Relaxed surfaces of In3S4 (Cmmm)

Miller indices refer to the conventional cell with roughly a = 10.7 Å, b = 7.7 Å, c = 3.8 Å. A slab's termination, or an adsorbate's site, needn't be the most stable one. Unless it was free, the lattice is the bulk crystal's, which may come from another functional.

A (110) slab (12 In and 16 S atoms), relaxed in r2SCAN with the first 10 atoms held:
28
Lattice="6.6058 0 0 0 7.6567 0 0 0 26.9233" pbc="T T F"
S 0.946 1.914 11.777
S 0.946 5.743 11.777
S 4.151 0 11.877
S 4.151 3.828 11.877
In 3.019 1.914 13.462
In 3.019 5.743 13.462
S 1.887 0 15.046
S 1.887 3.828 15.046
S 5.092 1.914 15.147
S 5.092 5.743 15.147
In 1.06 5.743 7.043
S 3.136 1.914 8.888
S 6.429 3.868 8.866
S 3.146 5.743 8.9
S 6.429 7.617 8.866
In 5.318 1.914 10.094
In 5.355 5.743 10.24
In 2.02 0.027 10.29
In 2.02 3.801 10.29
In 4.018 3.856 16.634
In 4.018 7.629 16.634
In 0.683 1.914 16.683
In 0.72 5.743 16.83
S 2.892 1.914 18.023
S 2.902 5.743 18.035
S 6.215 0.04 18.058
S 6.215 3.789 18.058
In 4.979 1.914 19.88

A (110) slab (6 In and 8 S atoms), relaxed in r2SCAN with the first 7 atoms held:
14
Lattice="3.8283 0 0 0 6.6058 0 0 0 25.3388" pbc="T T F"
S 1.914 0.946 10.192
S 0 4.151 10.293
In 1.914 3.019 11.877
S 0 1.887 13.462
S 1.914 5.092 13.562
In 1.914 0.723 15.023
In 0 4.025 15.023
S 1.914 3.126 7.305
S 0 6.471 7.258
In 1.914 5.349 8.382
In 0 2.026 8.662
S 1.914 2.915 16.47
S 0 6.226 16.515
In 1.914 5.013 18.302

A (310) slab (24 In and 32 S atoms), relaxed in r2SCAN:
56
Lattice="7.6567 0 0 0 12.8452 0 0 0 27.2822" pbc="T T F"
In 1.914 8.735 6.959
S 0.086 6.746 7.648
S 3.743 6.746 7.648
S 5.743 0.101 8.119
S 1.914 0.207 8.081
In 1.914 5.542 8.866
In 5.743 7.293 9.009
In 0.052 11.561 9.028
In 3.777 11.561 9.028
S 0.078 3.296 9.525
S 3.751 3.296 9.525
S 5.743 9.793 9.545
S 1.914 9.864 9.637
In 5.743 1.732 10.106
In 1.914 1.644 10.198
S 5.743 6.086 11.212
S 1.914 6.081 11.31
S 0 12.611 11.35
S 3.828 12.611 11.35
In 0.035 4.34 11.907
In 3.793 4.34 11.907
In 1.914 10.915 12.118
In 5.743 10.927 12.13
S 5.743 2.789 12.633
S 1.914 2.698 12.684
S 0.013 9.122 12.956
S 3.815 9.122 12.956
In 5.743 7.307 13.543
In 1.914 7.317 13.739
S 3.842 5.501 14.326
S 7.643 5.501 14.326
S 1.914 11.834 14.649
S 5.743 11.925 14.598
In 1.914 3.696 15.153
In 5.743 3.708 15.164
In 3.864 10.283 15.375
In 7.621 10.283 15.375
S 0 2.013 15.932
S 3.829 2.013 15.932
S 5.743 8.542 15.972
S 1.914 8.537 16.07
In 5.743 0.134 17.084
In 1.914 0.046 17.176
S 5.743 4.759 17.645
S 1.914 4.831 17.737
S 3.906 11.327 17.757
S 7.579 11.327 17.757
In 3.88 3.063 18.254
In 7.605 3.063 18.254
In 1.914 7.33 18.274
In 5.743 9.081 18.416
S 5.743 1.571 19.201
S 1.914 1.677 19.163
S 3.914 7.878 19.634
S 7.571 7.878 19.634
In 5.743 5.888 20.323

A (130) slab (30 In and 40 S atoms), relaxed in r2SCAN with the first 24 atoms held:
70
Lattice="7.6567 0 0 3.8283 16.4731 0 0 0 26.8154" pbc="T T F"
In 3.828 7.947 11.45
In 7.657 7.947 11.45
In 5.743 16.183 11.45
In 9.571 16.183 11.45
S 3.828 5.374 12.076
S 7.657 5.374 12.076
S 5.743 13.624 12.216
S 9.571 13.624 12.216
In 5.743 10.999 12.712
In 9.571 10.999 12.712
S 5.743 8.374 13.208
S 9.571 8.374 13.208
S 3.828 0.152 13.347
S 7.657 0.152 13.347
In 1.914 5.815 13.973
In 5.743 5.815 13.973
In 3.828 14.052 13.973
In 7.657 14.052 13.973
S 3.828 11.479 14.599
S 7.657 11.479 14.599
S 1.914 3.256 14.739
S 5.743 3.256 14.739
In 1.914 0.631 15.235
In 5.743 0.631 15.235
S 10.789 14.091 6.58
S 7.054 14.039 6.72
In 8.911 15.58 6.959
S 1.716 1.265 7.23
S 5.534 1.437 7.187
In 5.074 15.345 7.345
S 3.738 4.388 8.445
S 7.542 4.381 8.442
In 5.686 10.138 8.791
In 3.697 1.842 8.957
In 7.58 1.838 8.98
In 8.98 12.908 9.056
S 1.895 7.549 9.741
S 5.726 7.492 9.727
S 3.876 15.666 9.81
S 7.73 15.662 9.818
In 1.814 5.056 9.859
In 5.647 4.89 9.99
S 5.701 2.22 10.737
S 1.882 2.205 10.766
S 3.845 10.589 11.033
S 7.624 10.59 11.035
S 9.571 14.473 15.745
S 5.742 14.475 15.756
S 3.831 6.178 15.875
S 7.658 6.179 15.875
In 3.829 3.643 16.483
In 7.657 3.644 16.482
In 5.742 11.993 16.546
In 9.571 11.983 16.539
S 9.571 9.15 16.677
S 5.742 9.152 16.675
S 3.829 1.069 17.048
S 7.653 1.069 17.046
In 1.913 6.616 17.877
In 5.741 6.616 17.876
In 3.828 9.549 18.195
In 7.656 9.549 18.194
S 1.916 4.096 18.276
S 5.745 4.097 18.276
S 3.827 12.005 18.326
S 7.657 12.005 18.325
In 1.909 1.42 19.199
In 5.738 1.423 19.203
S 3.827 7.419 19.439
S 7.654 7.419 19.439
